Relaxed structures: Immm Nb3B4(001) on Fm-3m Al(100)

4 cells of Nb3B4(001) on 5 of Al(100), with [010] along [01-3]; the film is strained by +0.1% and −4.7% in the plane and +1.3% along its normal. The learned potential PET-MAD placed the film on the substrate, for up to three pairs of terminations. DFT then relaxed up to 6 Å on each side of the interface, with the rest of the substrate held and the rest of the film rigid, and the same atoms of each slab alone.

The interface (30 Al, 32 B and 24 Nb atoms), relaxed in r2SCAN+rVV10:
86
Lattice="2.8127 5.6254 0 -5.6254 2.8127 0 0 0 38.4" pbc="T T F"
Al -1.409 1.403 6.859
Al -4.221 4.216 6.859
Al -1.409 4.216 6.859
Al 1.404 4.216 6.859
Al -1.409 7.028 6.859
Al -2.815 2.811 8.889
Al -0.002 2.811 8.889
Al -2.815 5.624 8.889
Al -0.003 5.624 8.889
Al 2.81 5.624 8.889
Al -1.407 1.406 10.902
Al -4.219 4.219 10.902
Al -1.407 4.219 10.902
Al 1.406 4.219 10.902
Al -1.407 7.031 10.902
Al 0 -0.001 12.848
Al -2.805 2.794 12.879
Al 0.02 2.821 12.879
Al -2.832 5.616 12.881
Al -0.005 5.647 12.879
Al -1.403 4.217 14.799
Al -1.371 1.367 14.874
Al -4.257 4.193 14.872
Al 1.442 4.249 14.875
Al -1.437 7.073 14.871
Al -2.679 2.747 16.794
Al 0.076 2.949 16.812
Al -2.88 5.488 16.791
Al -0.134 5.704 16.801
Al 2.794 5.614 17.327
Nb -0.779 2.095 19.178
Nb -3.549 3.555 19.176
Nb 0.681 4.861 19.181
Nb -2.091 6.322 19.183
B 1.378 2.801 20.044
B -1.434 4.208 20.042
B 2.785 5.615 20.005
B -0.029 7.021 20.039
B -0.034 3.492 20.932
B -2.835 4.923 20.931
B 1.376 6.308 20.915
B -1.432 7.734 20.915
Nb 0.672 1.392 21.857
Nb -2.142 2.804 21.863
Nb 2.085 4.211 21.857
Nb -0.727 5.612 21.864
B -0.028 3.503 22.774
B -2.841 4.913 22.774
B 1.379 6.317 22.772
B -1.435 7.725 22.772
B 1.378 2.802 23.736
B -1.434 4.208 23.741
B 2.785 5.614 23.739
B -0.028 7.021 23.739
Nb -0.731 2.098 24.51
Nb -3.544 3.505 24.51
Nb 0.675 4.911 24.51
Nb -2.138 6.317 24.51
Nb 1.378 2.802 26.351
Nb -1.435 4.208 26.351
Nb 2.784 5.614 26.351
Nb -0.029 7.021 26.351
B -0.733 2.099 27.107
B -3.545 3.506 27.107
B 0.674 4.912 27.107
B -2.139 6.318 27.107
B 0.672 1.396 28.068
B -2.141 2.803 28.068
B 2.078 4.209 28.068
B -0.734 5.615 28.068
Nb -0.03 3.507 28.971
Nb -2.843 4.913 28.971
Nb 1.376 6.319 28.971
Nb -1.437 7.726 28.971
B 0.672 1.395 29.887
B -2.14 2.802 29.887
B 2.079 4.208 29.887
B -0.734 5.614 29.887
B -0.734 2.097 30.84
B -3.547 3.503 30.84
B 0.672 4.91 30.84
B -2.141 6.316 30.84
Nb 1.376 2.801 31.562
Nb -1.437 4.208 31.562
Nb 2.782 5.614 31.562
Nb -0.03 7.02 31.562

The strained slab of Immm Nb3B4(001) alone (32 B and 24 Nb atoms), relaxed in r2SCAN+rVV10:
56
Lattice="2.8127 5.6254 0 -5.6254 2.8127 0 0 0 25.6" pbc="T T F"
Nb -0.729 2.098 6.614
Nb -3.542 3.505 6.614
Nb 0.677 4.911 6.614
Nb -2.135 6.317 6.614
B 1.38 2.801 7.378
B -1.433 4.208 7.378
B 2.787 5.614 7.378
B -0.026 7.02 7.378
B -0.026 3.504 8.279
B -2.839 4.911 8.279
B 1.38 6.317 8.279
B -1.433 7.723 8.279
Nb 0.677 1.395 9.23
Nb -2.136 2.801 9.23
Nb 2.083 4.208 9.23
Nb -0.729 5.614 9.23
B -0.026 3.504 10.144
B -2.839 4.911 10.144
B 1.38 6.317 10.144
B -1.433 7.724 10.144
B 1.38 2.801 11.102
B -1.433 4.208 11.102
B 2.786 5.614 11.102
B -0.026 7.02 11.102
Nb -0.729 2.098 11.879
Nb -3.542 3.504 11.879
Nb 0.677 4.911 11.879
Nb -2.136 6.317 11.879
Nb 1.38 2.801 13.72
Nb -1.433 4.208 13.72
Nb 2.786 5.614 13.72
Nb -0.027 7.02 13.72
B -0.731 2.099 14.476
B -3.543 3.506 14.476
B 0.676 4.912 14.476
B -2.137 6.318 14.476
B 0.674 1.396 15.437
B -2.139 2.802 15.437
B 2.08 4.209 15.437
B -0.732 5.615 15.437
Nb -0.028 3.506 16.34
Nb -2.841 4.913 16.34
Nb 1.378 6.319 16.34
Nb -1.435 7.725 16.34
B 0.674 1.395 17.256
B -2.139 2.801 17.256
B 2.08 4.208 17.256
B -0.732 5.614 17.256
B -0.732 2.097 18.209
B -3.545 3.503 18.209
B 0.674 4.909 18.209
B -2.139 6.316 18.209
Nb 1.378 2.801 18.931
Nb -1.435 4.207 18.931
Nb 2.784 5.614 18.931
Nb -0.028 7.02 18.931
